Relaxed structures from a DFT study of P on C's site next to a vacancy of Si in SiC (P63mc)

They can include metastable forms and reference structures, such as a clean host or a free molecule. Learned potentials proposed many of the starting structures, and made any amorphous part.

A periodic cell (C79PSi79, charge -3), relaxed in HSE06:
159
Lattice="-6.1455 10.6444 0 7.6819 -2.6611 -10.0561 -12.2911 -5.3222 0" pbc="T T T"
P -10.754 2.663 -8.715
C -6.165 -5.289 -8.17
C -3.049 -5.283 -8.169
C -7.678 -2.658 -8.165
C -4.61 -2.658 -8.171
C 1.515 -2.661 -8.17
C 4.563 -2.661 -8.173
C -1.535 -2.641 -8.169
C -9.198 -0.031 -8.17
C -6.141 0.001 -8.17
C -3.073 -0.003 -8.17
C 0.001 0.006 -8.175
C 3.07 0.002 -8.173
C -1.541 2.644 -8.17
C -7.636 2.664 -8.168
C -4.59 2.658 -8.167
C 1.539 2.662 -8.172
C -6.145 5.324 -8.169
C -3.079 5.318 -8.172
C -0.023 5.283 -8.174
Si -4.609 -6.136 -7.551
Si -9.155 1.741 -7.551
Si 1.537 4.443 -7.55
Si -0.067 7.059 -7.555
Si -6.155 -3.543 -7.543
Si -3.066 -3.534 -7.545
Si -0.01 -3.546 -7.54
Si -7.681 -0.895 -7.543
Si -4.611 -0.889 -7.544
Si -1.531 -0.878 -7.537
Si 1.535 -0.885 -7.543
Si 4.612 -0.89 -7.55
Si -6.129 1.778 -7.544
Si -3.068 1.767 -7.535
Si 0.005 1.777 -7.541
Si 3.074 1.776 -7.544
Si -7.686 4.435 -7.547
Si -4.611 4.434 -7.543
Si -1.543 4.42 -7.548
Si -3.091 7.099 -7.547
C -7.682 -6.21 -5.655
C -9.22 -3.548 -5.652
C -3.075 -3.541 -5.652
C -10.756 -0.883 -5.655
C -4.61 -0.887 -5.653
C -1.534 -0.881 -5.652
C 1.533 -0.885 -5.656
C -12.304 1.768 -5.652
C 0.001 1.774 -5.655
C -1.543 4.432 -5.655
C -3.081 7.094 -5.655
C -6.149 -3.544 -5.646
C -7.679 -0.889 -5.646
C -9.205 1.77 -5.647
C -6.138 1.773 -5.646
C -3.071 1.771 -5.647
C -7.682 4.438 -5.647
C -4.612 4.434 -5.648
C -10.755 4.45 -5.649
C -6.151 7.099 -5.649
Si -10.756 2.662 -5.061
Si -6.148 -5.32 -5.026
Si -10.758 -2.658 -5.022
Si -7.686 -2.663 -5.02
Si -4.611 -2.66 -5.023
Si -1.54 -2.653 -5.018
Si -9.218 -0.001 -5.026
Si -6.144 -0.001 -5.023
Si -3.07 -0.004 -5.017
Si 0.002 0.003 -4.996
Si 3.071 -0.004 -5.023
Si -7.677 2.662 -5.027
Si -4.603 2.66 -5.018
Si -1.53 2.66 -5.018
Si -9.218 5.329 -5.027
Si -6.147 5.327 -5.021
Si -3.073 5.323 -5.023
Si -0.005 5.32 -5.029
Si -4.61 7.989 -5.02
Si -1.542 7.982 -5.028
C -9.217 -5.331 -3.156
C -10.761 -2.655 -3.155
C -3.076 -0.009 -3.153
C -10.754 2.661 -3.159
C -1.53 2.664 -3.154
C -7.69 7.987 -3.153
C -4.603 7.988 -3.155
C -7.689 -2.665 -3.135
C -4.615 -2.664 -3.14
C -12.292 0 -3.143
C -9.219 -0.002 -3.141
C -6.147 -0.001 -3.14
C 0.001 0.001 -3.134
C -13.827 2.66 -3.142
C -7.677 2.664 -3.141
C -4.604 2.66 -3.135
C -12.293 5.322 -3.141
C -9.215 5.323 -3.142
C -6.143 5.328 -3.138
C -3.074 5.321 -3.142
Si -10.754 -4.435 -2.455
Si -7.697 -4.443 -2.497
Si -12.291 -1.786 -2.511
Si -9.232 -1.784 -2.497
Si -6.151 -1.778 -2.508
Si -3.066 -1.77 -2.509
Si -13.828 0.886 -2.512
Si -10.757 0.886 -2.518
Si -7.683 0.887 -2.512
Si -4.596 0.88 -2.496
Si -1.535 0.885 -2.453
Si -12.291 3.546 -2.518
Si -9.22 3.548 -2.519
Si -3.057 3.542 -2.497
Si -15.371 3.553 -2.512
Si -6.137 3.553 -2.507
Si -10.754 6.207 -2.511
Si -7.678 6.223 -2.498
Si -4.606 6.226 -2.498
Si -6.145 8.873 -2.453
C -10.568 -4.329 -0.685
C -1.71 0.98 -0.682
C -6.148 8.673 -0.681
C -12.29 -1.773 -0.622
C -6.149 -1.776 -0.619
C -9.203 -1.73 -0.612
C -13.823 0.89 -0.62
C -10.761 0.888 -0.624
C -7.691 0.902 -0.623
C -4.654 0.878 -0.613
C -15.358 3.549 -0.623
C -12.285 3.546 -0.623
C -9.227 3.533 -0.626
C -6.143 3.553 -0.619
C -3.076 3.577 -0.613
C -13.781 6.2 -0.612
C -10.74 6.205 -0.621
C -7.705 6.174 -0.616
C -4.583 6.193 -0.613
C -9.223 8.867 -0.623
Si -10.741 -2.687 -0.024
Si -7.69 -2.666 -0.007
Si -12.295 -0.014 -0.006
Si -9.217 0.016 -0.001
Si -6.164 0.002 -0.001
Si -3.056 0.023 -0.026
Si -1.546 2.625 -0.025
Si -13.837 2.667 -0.006
Si -10.759 2.653 -0.003
Si -7.678 2.668 -0.005
Si -4.6 2.658 -0.009
Si -15.378 5.347 -0.024
Si -12.272 5.322 -0.001
Si -9.217 5.306 -0.003
Si -6.139 5.335 -0.009
Si -3.073 5.322 0
Si -10.746 7.987 -0.006
Si -7.652 7.986 -0.027
Si -4.642 7.994 -0.025

A periodic cell (C79PSi79, charge -3), relaxed in DD-r2SCAN (15.1% exact exchange):
159
Lattice="-6.1389 10.6328 0 7.6736 -2.6582 -10.0475 -12.2777 -5.3164 0" pbc="T T T"
P -10.743 2.66 -8.677
C -6.16 -5.283 -8.164
C -3.046 -5.277 -8.163
C -7.671 -2.655 -8.16
C -4.606 -2.655 -8.165
C 1.513 -2.658 -8.164
C 4.557 -2.658 -8.168
C -1.533 -2.639 -8.163
C -9.188 -0.032 -8.164
C -6.134 0 -8.164
C -3.07 -0.003 -8.165
C 0.001 0.006 -8.17
C 3.066 0.001 -8.167
C -1.54 2.641 -8.164
C -7.627 2.661 -8.162
C -4.585 2.655 -8.162
C 1.537 2.659 -8.167
C -6.139 5.318 -8.164
C -3.076 5.312 -8.167
C -0.024 5.277 -8.168
Si -4.604 -6.123 -7.543
Si -6.149 -3.539 -7.539
Si -3.062 -3.53 -7.54
Si -0.01 -3.542 -7.535
Si -7.673 -0.895 -7.539
Si -4.607 -0.889 -7.539
Si -1.53 -0.878 -7.531
Si 1.533 -0.884 -7.537
Si 4.607 -0.889 -7.544
Si -9.14 1.735 -7.542
Si -6.122 1.776 -7.539
Si -3.065 1.765 -7.53
Si 0.004 1.774 -7.536
Si 3.07 1.774 -7.539
Si -7.678 4.43 -7.541
Si -4.606 4.43 -7.538
Si -1.541 4.414 -7.543
Si 1.534 4.437 -7.545
Si -0.073 7.048 -7.546
Si -3.089 7.091 -7.543
C -7.674 -6.203 -5.651
C -10.744 -0.882 -5.651
C 1.531 -0.884 -5.652
C 0 1.772 -5.651
C -1.542 4.427 -5.652
C -3.078 7.086 -5.652
C -9.21 -3.544 -5.648
C -6.143 -3.54 -5.643
C -3.072 -3.537 -5.649
C -7.672 -0.888 -5.642
C -4.606 -0.887 -5.65
C -1.533 -0.881 -5.648
C -12.293 1.765 -5.647
C -9.194 1.767 -5.642
C -6.132 1.771 -5.643
C -3.068 1.769 -5.643
C -10.744 4.447 -5.643
C -7.674 4.432 -5.644
C -4.607 4.429 -5.645
C -6.144 7.091 -5.646
Si -10.745 2.659 -5.058
Si -6.142 -5.314 -5.022
Si -7.679 -2.66 -5.017
Si -4.606 -2.657 -5.021
Si -1.539 -2.651 -5.014
Si -9.208 -0.002 -5.022
Si -6.138 -0.002 -5.02
Si -3.067 -0.004 -5.014
Si 0.001 0.003 -4.992
Si 3.068 -0.004 -5.019
Si -7.669 2.659 -5.023
Si -4.598 2.656 -5.015
Si -1.529 2.657 -5.015
Si 1.531 2.661 -5.019
Si -9.208 5.323 -5.023
Si -6.14 5.321 -5.018
Si -3.07 5.317 -5.021
Si -0.005 5.314 -5.025
Si -4.605 7.98 -5.017
Si -1.542 7.974 -5.024
C -9.207 -5.325 -3.155
C -10.749 -2.652 -3.154
C -3.075 -0.01 -3.152
C -10.742 2.658 -3.157
C -1.529 2.662 -3.153
C -7.683 7.977 -3.152
C -4.598 7.978 -3.154
C -7.681 -2.662 -3.135
C -4.611 -2.661 -3.139
C -12.279 0 -3.142
C -9.209 -0.001 -3.14
C -6.141 -0.001 -3.139
C 0 0.001 -3.132
C -13.812 2.657 -3.141
C -7.669 2.661 -3.14
C -4.599 2.657 -3.135
C -12.28 5.316 -3.14
C -9.206 5.317 -3.14
C -6.137 5.322 -3.137
C -3.071 5.316 -3.141
Si -10.742 -4.43 -2.453
Si -7.688 -4.439 -2.497
Si -12.278 -1.784 -2.51
Si -9.222 -1.781 -2.497
Si -6.144 -1.776 -2.507
Si -3.063 -1.769 -2.509
Si -13.814 0.885 -2.511
Si -10.746 0.885 -2.517
Si -7.675 0.886 -2.511
Si -4.593 0.879 -2.496
Si -1.534 0.884 -2.451
Si -15.355 3.55 -2.511
Si -12.278 3.542 -2.517
Si -9.21 3.544 -2.517
Si -6.131 3.549 -2.506
Si -3.054 3.538 -2.497
Si -10.743 6.2 -2.51
Si -7.671 6.216 -2.498
Si -4.601 6.219 -2.498
Si -6.139 8.863 -2.451
C -10.553 -4.322 -0.689
C -1.714 0.982 -0.686
C -6.142 8.658 -0.685
C -12.277 -1.772 -0.624
C -6.142 -1.773 -0.62
C -9.193 -1.728 -0.613
C -13.808 0.889 -0.621
C -10.75 0.887 -0.625
C -7.683 0.901 -0.624
C -4.65 0.878 -0.615
C -15.342 3.545 -0.625
C -12.272 3.542 -0.624
C -9.218 3.529 -0.626
C -6.138 3.548 -0.621
C -3.074 3.574 -0.615
C -13.766 6.193 -0.613
C -10.729 6.198 -0.622
C -7.697 6.167 -0.617
C -4.578 6.185 -0.615
C -9.213 8.857 -0.625
Si -10.729 -2.686 -0.027
Si -7.681 -2.663 -0.008
Si -12.282 -0.014 -0.008
Si -9.208 0.015 -0.003
Si -6.157 0.002 -0.003
Si -3.052 0.024 -0.029
Si -1.545 2.62 -0.028
Si -13.823 2.664 -0.008
Si -10.748 2.65 -0.004
Si -7.67 2.665 -0.006
Si -4.596 2.655 -0.01
Si -15.363 5.342 -0.027
Si -12.26 5.317 -0.003
Si -9.207 5.301 -0.004
Si -6.133 5.329 -0.01
Si -3.071 5.316 -0.002
Si -10.734 7.979 -0.008
Si -7.642 7.978 -0.03
Si -4.639 7.985 -0.028

A periodic cell (C79PSi79, charge -3), relaxed in r2SCAN:
159
Lattice="-6.1557 10.662 0 7.6947 -2.6655 -10.0772 -12.3115 -5.331 0" pbc="T T T"
P -10.773 2.667 -8.716
C -6.177 -5.298 -8.189
C -3.054 -5.292 -8.188
C -7.692 -2.663 -8.184
C -4.619 -2.663 -8.19
C 1.518 -2.665 -8.189
C 4.57 -2.665 -8.192
C -1.538 -2.646 -8.187
C -9.214 -0.032 -8.189
C -6.152 0 -8.189
C -3.079 -0.003 -8.189
C 0 0.006 -8.194
C 3.075 0.002 -8.191
C -1.544 2.648 -8.189
C -7.649 2.668 -8.187
C -4.598 2.662 -8.186
C 1.541 2.666 -8.191
C -6.156 5.333 -8.188
C -3.084 5.327 -8.192
C -0.023 5.291 -8.193
Si -4.617 -6.143 -7.567
Si -0.01 -3.552 -7.557
Si -6.166 -3.549 -7.561
Si -3.071 -3.54 -7.562
Si -7.695 -0.897 -7.561
Si -4.62 -0.891 -7.561
Si -1.535 -0.881 -7.553
Si 1.537 -0.886 -7.559
Si 4.619 -0.892 -7.567
Si -9.167 1.741 -7.566
Si -6.139 1.781 -7.561
Si -3.073 1.77 -7.552
Si 0.004 1.779 -7.557
Si 3.078 1.779 -7.561
Si -7.699 4.442 -7.564
Si -4.618 4.442 -7.561
Si -1.545 4.427 -7.565
Si 1.539 4.45 -7.567
Si -3.096 7.111 -7.565
Si -0.07 7.069 -7.57
C -7.695 -6.22 -5.668
C -9.236 -3.554 -5.665
C -6.16 -3.55 -5.66
C -3.08 -3.547 -5.666
C -10.774 -0.884 -5.668
C -7.693 -0.891 -5.659
C -4.619 -0.889 -5.667
C -1.537 -0.883 -5.664
C 1.535 -0.886 -5.668
C -12.326 1.771 -5.665
C -9.22 1.772 -5.659
C -6.149 1.776 -5.66
C -3.076 1.774 -5.66
C 0 1.777 -5.667
C -7.695 4.445 -5.661
C -4.62 4.441 -5.662
C -1.546 4.439 -5.668
C -10.773 4.458 -5.661
C -6.161 7.111 -5.662
C -3.086 7.105 -5.669
Si -10.774 2.666 -5.072
Si -6.159 -5.329 -5.037
Si -7.7 -2.668 -5.032
Si -4.619 -2.665 -5.035
Si -1.543 -2.658 -5.029
Si -9.234 -0.001 -5.037
Si -6.155 -0.002 -5.035
Si -3.076 -0.005 -5.028
Si 0.001 0.003 -5.006
Si 3.076 -0.005 -5.033
Si -7.69 2.666 -5.038
Si -4.611 2.664 -5.03
Si -1.533 2.665 -5.029
Si 1.535 2.669 -5.033
Si -9.234 5.338 -5.038
Si -6.157 5.336 -5.033
Si -3.078 5.332 -5.035
Si -0.005 5.329 -5.039
Si -4.617 8.002 -5.031
Si -1.545 7.995 -5.039
C -9.233 -5.34 -3.164
C -10.779 -2.659 -3.163
C -12.313 0 -3.152
C -3.083 -0.009 -3.161
C -10.772 2.665 -3.167
C -1.533 2.669 -3.162
C -3.079 5.331 -3.151
C -7.704 7.999 -3.161
C -4.61 8.001 -3.163
C -7.702 -2.669 -3.144
C -4.623 -2.669 -3.149
C -9.235 -0.001 -3.149
C -6.158 -0.001 -3.149
C 0 0.001 -3.14
C -13.85 2.664 -3.15
C -7.69 2.668 -3.149
C -4.612 2.664 -3.144
C -12.314 5.33 -3.149
C -9.231 5.331 -3.15
C -6.154 5.336 -3.146
Si -7.709 -4.451 -2.504
Si -10.771 -4.442 -2.46
Si -12.311 -1.789 -2.518
Si -9.247 -1.786 -2.504
Si -6.161 -1.781 -2.515
Si -3.072 -1.774 -2.516
Si -13.851 0.887 -2.518
Si -10.776 0.887 -2.525
Si -7.696 0.888 -2.518
Si -4.606 0.881 -2.504
Si -1.539 0.887 -2.458
Si -3.063 3.548 -2.504
Si -15.397 3.559 -2.519
Si -12.312 3.552 -2.524
Si -9.235 3.553 -2.525
Si -6.148 3.559 -2.514
Si -10.772 6.217 -2.518
Si -7.692 6.232 -2.505
Si -4.614 6.236 -2.505
Si -6.156 8.886 -2.458
C -10.583 -4.334 -0.689
C -1.717 0.984 -0.686
C -6.159 8.683 -0.685
C -12.311 -1.777 -0.626
C -6.159 -1.778 -0.622
C -9.219 -1.734 -0.615
C -13.847 0.891 -0.623
C -10.779 0.889 -0.627
C -7.704 0.903 -0.626
C -4.662 0.88 -0.617
C -9.243 3.539 -0.628
C -15.385 3.555 -0.627
C -12.306 3.552 -0.626
C -6.155 3.558 -0.623
C -3.082 3.583 -0.617
C -13.804 6.211 -0.615
C -10.758 6.215 -0.624
C -7.718 6.184 -0.619
C -4.591 6.203 -0.617
C -9.238 8.882 -0.627
Si -10.758 -2.692 -0.026
Si -7.701 -2.67 -0.008
Si -12.316 -0.014 -0.008
Si -9.233 0.015 -0.002
Si -6.174 0.002 -0.003
Si -3.061 0.024 -0.028
Si -1.55 2.628 -0.027
Si -13.861 2.671 -0.008
Si -10.778 2.657 -0.004
Si -7.692 2.672 -0.006
Si -4.609 2.663 -0.01
Si -12.293 5.332 -0.003
Si -9.232 5.315 -0.004
Si -6.15 5.343 -0.01
Si -3.079 5.33 -0.001
Si -15.404 5.357 -0.026
Si -10.763 8.001 -0.008
Si -7.664 7.999 -0.029
Si -4.651 8.007 -0.027
